Relaxed structures: Im-3m Li(110) on Fm-3m YB12(110)

9 cells of Li(110) on 2 of YB12(110), with [1-1-1] along [1-1-2]; the film is strained by +1.6% and +1.6% in the plane and −1.1% along its normal. The learned potential PET-MAD placed the film on the substrate, for up to three pairs of terminations. DFT then relaxed up to 6 Å on each side of the interface, with the rest of the substrate held and the rest of the film rigid, and the same atoms of each slab alone.

The interface (96 B, 45 Li and 8 Y atoms), relaxed in r2SCAN+rVV10:
149
Lattice="5.2946 7.4878 0 -5.2946 7.4878 0 0 0 33.6" pbc="T T F"
Y -5.284 7.489 6.614
Y 0.011 7.489 6.614
B -1.731 3.742 6.803
B 1.748 3.746 6.8
B -1.731 11.23 6.803
B 1.748 11.234 6.8
B -0.851 2.389 7.287
B 0.855 2.404 7.298
B -0.851 5.099 7.291
B 0.852 5.086 7.3
B -2.673 7.49 7.317
B 2.621 7.49 7.317
B -0.851 9.877 7.287
B 0.855 9.892 7.298
B -0.851 12.587 7.291
B 0.852 12.573 7.3
B -0.015 3.744 8.175
B -3.553 6.278 8.17
B -1.733 6.311 8.159
B 1.742 6.278 8.17
B 3.562 6.311 8.159
B -3.553 8.7 8.173
B -1.733 8.666 8.16
B 1.742 8.7 8.173
B 3.562 8.666 8.16
B -0.015 11.232 8.175
Y -2.646 3.743 9.193
B -4.43 7.489 9.18
B -0.848 7.489 9.186
B 0.865 7.489 9.18
B 4.446 7.489 9.186
Y -2.646 11.23 9.193
B -0.005 3.745 9.921
B -0.005 11.233 9.921
B -3.529 6.189 9.977
B -1.761 6.193 9.976
B 1.765 6.189 9.977
B 3.534 6.193 9.976
B -3.532 8.786 9.98
B -1.762 8.785 9.976
B 1.763 8.786 9.98
B 3.533 8.785 9.976
B -0.89 2.489 10.826
B 0.889 2.492 10.826
B -0.891 5 10.826
B 0.89 4.999 10.826
B -2.648 7.488 10.847
B 2.646 7.488 10.847
B -0.89 9.976 10.826
B 0.889 9.979 10.826
B -0.891 12.488 10.826
B 0.891 12.487 10.826
Y 0.001 7.488 11.694
Y 0.001 0 11.777
B -1.761 3.745 11.844
B 1.761 3.746 11.846
B -1.76 11.231 11.846
B 1.761 11.231 11.845
B -0.898 2.387 12.605
B 0.897 2.388 12.606
B -0.877 5.093 12.603
B 0.879 5.093 12.605
B -2.613 7.486 12.607
B 2.611 7.488 12.606
B -0.877 9.88 12.602
B 0.878 9.885 12.606
B -0.898 12.592 12.606
B 0.896 12.588 12.607
B -0.001 3.728 13.331
B -0.006 11.249 13.331
B -3.534 6.297 13.537
B -1.701 6.303 13.53
B 1.701 6.304 13.533
B 3.533 6.301 13.54
B -3.532 8.678 13.533
B -1.697 8.668 13.527
B 1.698 8.67 13.53
B 3.532 8.677 13.537
Y 2.648 3.744 14.354
Y 2.645 11.232 14.352
B -4.426 7.488 14.573
B 4.425 7.49 14.576
B -0.878 7.485 14.797
B 0.88 7.486 14.8
B 0.002 3.612 14.966
B -0.006 11.365 14.965
B -1.733 6.023 15.328
B 1.737 6.025 15.334
B -1.73 8.95 15.326
B 1.733 8.952 15.33
B -3.513 6.213 15.394
B 3.512 6.217 15.402
B -3.506 8.761 15.382
B 3.505 8.764 15.39
B 0.863 2.622 16.05
B -0.871 10.393 16.046
B 0.865 10.397 16.042
B -0.86 2.626 16.054
B -0.87 4.571 16.055
B 0.869 4.576 16.052
B -2.23 7.49 16.149
B 0.862 12.345 16.058
B -0.854 12.357 16.057
B 2.23 7.49 16.172
Li -0.017 0.293 16.696
Li 0.001 6.351 16.907
Li 0.012 8.624 16.911
Li 2.623 5.247 17.269
Li -2.611 5.341 17.269
Li -2.608 9.657 17.272
Li 2.602 9.756 17.265
Li 0.019 3.522 17.915
Li -0.011 11.416 17.908
Li 1.944 7.409 19.045
Li -1.638 7.589 19.263
Li -0.739 13.646 19.848
Li -4.275 8.64 19.873
Li -2.496 11.124 19.926
Li -3.208 5.05 20.037
Li 0.139 5.126 19.971
Li 3.589 9.738 20.041
Li 0.326 9.851 20.003
Li 0.463 2.821 22.234
Li -2.478 3.653 22.234
Li 2.228 5.317 22.234
Li -0.713 6.149 22.234
Li -3.655 6.981 22.234
Li 3.993 7.813 22.234
Li 1.051 8.645 22.234
Li -1.89 9.477 22.234
Li -0.125 11.973 22.234
Li -0.125 4.487 24.631
Li -3.066 5.319 24.631
Li 1.64 6.982 24.631
Li -1.301 7.814 24.631
Li -4.243 8.647 24.631
Li 3.405 9.479 24.631
Li 0.464 10.31 24.631
Li -2.478 11.142 24.631
Li -0.713 13.638 24.631
Li 0.461 2.823 26.977
Li -2.48 3.655 26.977
Li 2.226 5.319 26.977
Li -0.715 6.151 26.977
Li -3.657 6.983 26.977
Li 3.991 7.815 26.977
Li 1.05 8.646 26.977
Li -1.892 9.478 26.977
Li -0.127 11.974 26.977

The strained slab of Im-3m Li(110) alone (45 Li atoms), relaxed in r2SCAN+rVV10:
45
Lattice="5.2946 7.4878 0 -5.2946 7.4878 0 0 0 23.04" pbc="T T F"
Li 0.467 2.817 6.781
Li -2.474 3.649 6.781
Li 2.232 5.313 6.781
Li -0.709 6.145 6.781
Li -3.651 6.976 6.781
Li 3.997 7.808 6.781
Li 1.056 8.64 6.781
Li -1.886 9.472 6.781
Li -0.121 11.968 6.781
Li -0.117 4.481 9.125
Li -3.059 5.313 9.125
Li 1.648 6.977 9.125
Li -1.294 7.809 9.125
Li -4.235 8.641 9.125
Li 3.413 9.473 9.125
Li 0.471 10.305 9.125
Li -2.47 11.136 9.125
Li -0.705 13.632 9.125
Li 0.47 2.815 11.517
Li -2.471 3.647 11.517
Li 2.235 5.311 11.517
Li -0.706 6.143 11.517
Li -3.648 6.975 11.517
Li 4 7.806 11.517
Li 1.058 8.638 11.517
Li -1.883 9.47 11.517
Li -0.118 11.966 11.517
Li -0.118 4.48 13.914
Li -3.059 5.312 13.914
Li 1.647 6.976 13.914
Li -1.294 7.808 13.914
Li -4.236 8.64 13.914
Li 3.412 9.472 13.914
Li 0.471 10.304 13.914
Li -2.471 11.136 13.914
Li -0.706 13.632 13.914
Li 0.468 2.816 16.259
Li -2.473 3.648 16.259
Li 2.233 5.312 16.259
Li -0.708 6.144 16.259
Li -3.65 6.976 16.259
Li 3.998 7.808 16.259
Li 1.057 8.64 16.259
Li -1.885 9.472 16.259
Li -0.12 11.968 16.259

The interface (96 B, 45 Li and 8 Y atoms), relaxed in r2SCAN+rVV10:
149
Lattice="5.2946 7.4878 0 -5.2946 7.4878 0 0 0 33.6" pbc="T T F"
B 0.911 2.87 6.63
B 0.916 4.622 6.63
B 0.911 10.358 6.63
B 0.916 12.11 6.63
B -0.611 2.211 6.809
B -0.607 5.285 6.807
B -3.086 7.487 6.789
B 2.209 7.487 6.789
B -0.611 9.698 6.809
B -0.607 12.773 6.807
B -1.703 6.464 7.233
B 3.592 6.464 7.233
B -1.706 8.516 7.239
B 3.589 8.516 7.239
B -3.554 8.965 7.343
B 1.74 8.964 7.343
B -3.547 6.008 7.353
B 1.748 6.008 7.353
B -0.262 3.747 7.537
B -0.262 11.235 7.537
B -4.326 7.487 8.139
B 0.968 7.487 8.139
B -0.756 7.487 8.28
B 4.539 7.487 8.28
Y 2.646 3.742 8.361
Y 2.646 11.23 8.361
B -3.51 6.156 9.167
B 1.784 6.156 9.167
B -1.733 6.272 9.172
B 3.562 6.272 9.172
B -1.727 8.703 9.177
B 3.567 8.703 9.177
B -3.509 8.819 9.164
B 1.786 8.819 9.164
B -0.143 3.745 9.262
B -0.143 11.233 9.262
B 0.888 2.504 10.04
B 0.887 4.986 10.043
B -2.718 7.488 10.039
B 2.577 7.488 10.039
B 0.889 9.992 10.04
B 0.887 12.474 10.043
B -0.896 2.414 10.079
B -0.899 5.075 10.077
B -0.896 9.902 10.079
B -0.899 12.562 10.077
Y 0 0 10.93
B -1.789 3.744 10.93
B 1.789 3.744 10.93
Y 0 7.488 10.93
B -1.789 11.232 10.93
B 1.789 11.232 10.93
B 0.878 2.492 11.837
B -0.923 5.027 11.85
B 0.879 4.996 11.839
B -2.695 7.485 11.779
B 2.598 7.491 11.778
B -0.924 9.947 11.85
B 0.877 9.983 11.838
B -0.923 12.517 11.848
B 0.878 12.479 11.84
B -0.923 2.464 11.851
B -0.051 3.746 12.735
B -3.561 6.211 12.685
B -1.767 6.244 12.691
B 1.733 6.218 12.686
B 3.526 6.248 12.687
B -1.768 8.727 12.69
B 3.527 8.733 12.688
B -3.561 8.759 12.684
B 1.733 8.765 12.687
B -0.058 11.231 12.734
B -4.437 7.484 13.597
B -0.861 7.485 13.596
B 0.856 7.492 13.601
B 4.431 7.491 13.592
Y 2.635 3.745 13.695
Y 2.637 11.232 13.707
B -0.043 3.748 14.434
B -0.048 11.228 14.434
B -3.559 6.19 14.479
B -1.758 6.24 14.509
B 1.733 6.205 14.483
B 3.535 6.243 14.501
B -1.759 8.727 14.507
B 3.534 8.743 14.501
B -3.561 8.776 14.478
B 1.733 8.781 14.485
B -2.716 7.48 15.323
B 2.589 7.496 15.322
B -0.881 2.47 15.415
B 0.849 2.495 15.397
B -0.878 5.024 15.424
B 0.85 4.999 15.4
B -0.879 9.943 15.409
B 0.851 9.99 15.41
B -0.878 12.515 15.406
B 0.853 12.468 15.405
Y -0.002 7.49 16.106
Y 5.292 7.488 16.078
B -1.804 11.231 16.25
B -1.808 3.743 16.295
B 1.793 3.745 16.27
B 1.797 11.232 16.314
Li 2.642 5.744 16.642
Li -2.666 9.231 16.647
Li -2.661 5.727 16.677
Li 2.639 9.248 16.673
Li 0.002 2.563 17.47
Li 0.028 4.852 17.491
Li -0.024 10.127 17.487
Li -0.011 12.418 17.472
Li -2.623 11.228 18.42
Li 2.65 11.223 18.843
Li -3.849 7.229 19.498
Li 3.917 7.734 19.538
Li -0.988 6.275 19.845
Li 1.034 8.649 19.817
Li 1.865 5.664 19.979
Li -1.797 9.279 19.965
Li 0.294 2.918 20.097
Li -0.212 12.03 20.102
Li -0.286 4.55 22.256
Li -3.228 5.382 22.256
Li 1.479 7.046 22.256
Li -1.463 7.878 22.256
Li -4.404 8.71 22.256
Li 3.244 9.542 22.256
Li 0.302 10.374 22.256
Li -2.639 11.206 22.256
Li -0.874 13.702 22.256
Li 0.303 2.887 24.653
Li 2.068 5.383 24.653
Li -0.874 6.215 24.653
Li -3.815 7.047 24.653
Li 3.833 7.879 24.653
Li 0.891 8.711 24.653
Li -2.05 9.543 24.653
Li 2.656 11.207 24.653
Li -0.285 12.039 24.653
Li -0.288 4.551 26.998
Li -3.229 5.383 26.998
Li 1.477 7.047 26.998
Li -1.465 7.879 26.998
Li -4.406 8.711 26.998
Li 3.242 9.543 26.998
Li 0.3 10.375 26.998
Li -2.641 11.207 26.998
Li -0.876 13.703 26.998

The interface (96 B, 45 Li and 8 Y atoms), relaxed in r2SCAN+rVV10:
149
Lattice="5.2946 7.4878 0 -5.2946 7.4878 0 0 0 34.56" pbc="T T F"
B -0.635 2.069 6.812
B -0.635 9.557 6.812
B 1.001 2.271 6.884
B 1.001 9.759 6.884
B -1.668 8.42 7.275
B 3.627 8.42 7.275
B 0.039 3.433 7.352
B 0.039 10.92 7.352
B -3.289 8.607 7.452
B 2.006 8.607 7.452
Y -2.607 3.713 8.196
Y -2.607 11.201 8.196
B -0.829 7.44 8.428
B 4.465 7.44 8.428
B -4.316 7.45 8.475
B 0.979 7.45 8.475
B -0.003 3.746 9.015
B -0.003 11.234 9.015
B -3.456 6.111 9.067
B 1.839 6.111 9.067
B -1.764 6.154 9.104
B 3.531 6.154 9.104
B -1.833 8.844 9.091
B 3.462 8.844 9.091
B -3.551 8.839 9.204
B 1.744 8.839 9.204
B -0.934 2.569 9.949
B -0.887 4.933 9.943
B 0.943 4.905 9.915
B -0.934 10.056 9.949
B -0.887 12.421 9.943
B 0.943 12.393 9.915
B 0.875 2.557 10.012
B -2.674 7.504 9.959
B 2.621 7.504 9.959
B 0.875 10.045 10.012
Y -0.001 7.483 10.88
Y -0.001 14.971 10.88
B -1.789 3.746 10.953
B 1.792 3.745 10.963
B -1.789 11.233 10.953
B 1.792 11.233 10.963
B -0.871 2.447 11.734
B -0.886 5.036 11.74
B 0.878 5.044 11.722
B -2.648 7.481 11.699
B 2.646 7.481 11.699
B -0.871 9.935 11.734
B -0.886 12.524 11.74
B 0.878 12.532 11.722
B 0.891 2.467 11.779
B 0.891 9.955 11.779
B -0.004 3.749 12.634
B -3.553 6.249 12.583
B -1.763 6.233 12.607
B 1.748 6.245 12.586
B 3.537 6.239 12.602
B -3.529 8.745 12.635
B -1.749 8.73 12.603
B 1.767 8.746 12.633
B 3.547 8.731 12.602
B -0.005 11.239 12.627
B -4.448 7.484 13.504
B -0.854 7.482 13.504
B 0.849 7.484 13.496
B 4.44 7.485 13.51
Y -2.64 11.214 13.577
Y 2.632 11.216 13.579
B 0.008 3.74 14.349
B -0.002 11.234 14.329
B -3.546 6.234 14.368
B -1.746 6.232 14.391
B 1.752 6.238 14.371
B 3.549 6.233 14.381
B -3.575 8.719 14.427
B -1.747 8.735 14.396
B 1.725 8.72 14.42
B 3.552 8.744 14.395
B -0.863 5.023 15.238
B 0.873 5.034 15.214
B -0.874 12.513 15.218
B 0.871 12.518 15.205
B 0.837 2.441 15.325
B -0.864 2.459 15.308
B -2.647 7.467 15.295
B 2.659 7.473 15.288
B -0.865 9.944 15.287
B 0.84 9.934 15.3
B 1.759 3.745 16.081
B -1.791 3.752 16.106
Y -0.006 7.352 16.109
B -1.798 11.245 16.111
B 1.767 11.245 16.102
Y 0.001 14.858 16.155
Li -2.669 9.336 16.459
Li 2.646 9.34 16.457
B 0.798 4.876 17.039
B -2.644 7.217 17
B 2.66 7.231 16.995
B -0.864 12.365 17.037
B 0.824 12.38 17.023
B -0.849 4.841 17.081
Li -0.011 10.346 17.378
B -1.837 6.039 17.848
B 1.809 6.048 17.781
B -3.496 6.059 17.837
B 3.463 6.058 17.849
Li -2.653 3.959 18.218
Li 2.59 3.982 18.214
Li -1.379 8.189 18.829
Li 0.007 5.396 18.94
Li 1.391 8.137 18.868
Li -0.015 12.651 18.918
Li 3.9 8.094 19.139
Li -3.81 8.049 19.236
Li -2.459 5.658 20.272
Li 2.461 5.845 20.282
Li -0.036 2.917 20.613
Li -1.546 10.478 20.734
Li 1.501 10.247 20.797
Li -0.147 7.566 21.082
Li 0.092 13.759 21.116
Li 1.487 2.701 23.122
Li -1.454 3.533 23.122
Li 3.252 5.197 23.122
Li 0.311 6.029 23.122
Li -2.631 6.861 23.122
Li 5.017 7.693 23.122
Li 2.075 8.525 23.122
Li -0.866 9.357 23.122
Li 0.899 11.853 23.122
Li -0.865 1.871 25.519
Li 0.899 4.367 25.519
Li -2.042 5.199 25.519
Li 2.664 6.863 25.519
Li -0.277 7.695 25.519
Li -3.219 8.527 25.519
Li 1.488 10.191 25.519
Li -1.454 11.023 25.519
Li 0.311 13.518 25.519
Li 1.485 2.703 27.864
Li -1.456 3.535 27.864
Li 3.25 5.199 27.864
Li 0.309 6.031 27.864
Li -2.633 6.863 27.864
Li 5.015 7.695 27.864
Li 2.074 8.527 27.864
Li -0.868 9.359 27.864
Li 0.897 11.855 27.864

The slab of Fm-3m YB12(110) alone (96 B and 8 Y atoms), relaxed in r2SCAN+rVV10:
104
Lattice="5.2946 7.4878 0 -5.2946 7.4878 0 0 0 24" pbc="T T F"
B -0.635 2.069 6.534
B -0.635 9.557 6.534
B 1.001 2.271 6.605
B 1.001 9.759 6.605
B -1.668 8.42 6.997
B 3.627 8.42 6.997
B 0.039 3.433 7.073
B 0.039 10.92 7.073
B -3.289 8.607 7.173
B 2.006 8.607 7.173
Y -2.607 3.713 7.917
Y -2.607 11.201 7.917
B -0.829 7.44 8.149
B 4.465 7.44 8.149
B -4.316 7.45 8.196
B 0.979 7.45 8.196
B -0.003 3.746 8.736
B -0.003 11.234 8.736
B -3.456 6.111 8.788
B 1.839 6.111 8.788
B -1.764 6.154 8.825
B 3.531 6.154 8.825
B -1.833 8.844 8.813
B 3.462 8.844 8.813
B -3.551 8.839 8.925
B 1.744 8.839 8.925
B 0.943 4.905 9.636
B 0.943 12.393 9.636
B -0.934 2.569 9.67
B 0.875 2.557 9.733
B -0.887 4.933 9.664
B -2.674 7.504 9.68
B 2.621 7.504 9.68
B 0.875 10.045 9.733
B -0.934 10.056 9.67
B -0.887 12.421 9.664
Y -0.001 7.483 10.601
Y -0.001 14.971 10.601
B -1.789 3.746 10.675
B 1.792 3.745 10.684
B -1.789 11.233 10.675
B 1.792 11.233 10.684
B 0.878 5.044 11.443
B -2.648 7.481 11.42
B 2.646 7.481 11.42
B 0.878 12.532 11.443
B -0.871 2.447 11.455
B 0.891 2.467 11.501
B -0.886 5.036 11.461
B -0.871 9.935 11.455
B 0.891 9.955 11.501
B -0.886 12.524 11.461
B 1.728 6.277 12.245
B -0.028 3.747 12.315
B -3.538 6.252 12.323
B -1.728 6.267 12.349
B -3.52 8.745 12.336
B -1.72 8.706 12.344
B 3.557 8.705 12.349
B 3.521 6.234 12.366
B 1.76 8.721 12.382
B -0.006 11.244 12.354
Y -2.625 3.712 13.319
B -4.398 7.516 13.284
B -0.813 7.487 13.325
B 4.48 7.499 13.252
Y -2.583 11.199 13.258
B 0.91 7.457 13.375
B 1.843 6.04 13.938
B -0.084 3.692 13.986
B -3.497 6.207 14.114
B -3.51 8.858 14.106
B 0.008 11.271 14.068
B -1.718 6.219 14.154
B 3.598 6.301 14.155
B 3.551 8.644 14.214
B -1.71 8.808 14.161
B 1.738 8.778 14.203
B 0.943 4.817 14.787
B -0.838 2.424 15.022
B 0.938 2.617 15.011
B -0.798 5.024 14.977
B 2.379 7.328 14.996
B -2.677 7.57 14.979
B 0.931 12.51 14.995
B -0.79 12.594 14.974
B -0.866 10.04 15.08
B 0.89 10.024 15.053
Y 0.047 0.073 15.86
B -1.651 3.615 15.906
Y -0.135 7.581 15.918
B 1.845 11.146 15.915
B 1.767 3.744 16.021
B -1.636 11.306 15.969
B 0.804 5.157 16.614
B -2.719 7.197 16.575
B 2.101 6.538 16.679
B -0.922 4.907 16.816
B 1.227 12.469 16.85
B -0.512 12.643 16.764
B 2.567 4.901 16.856
B -2.51 4.34 17.132
B 3.553 6.194 17.22
B -2.466 5.922 17.379
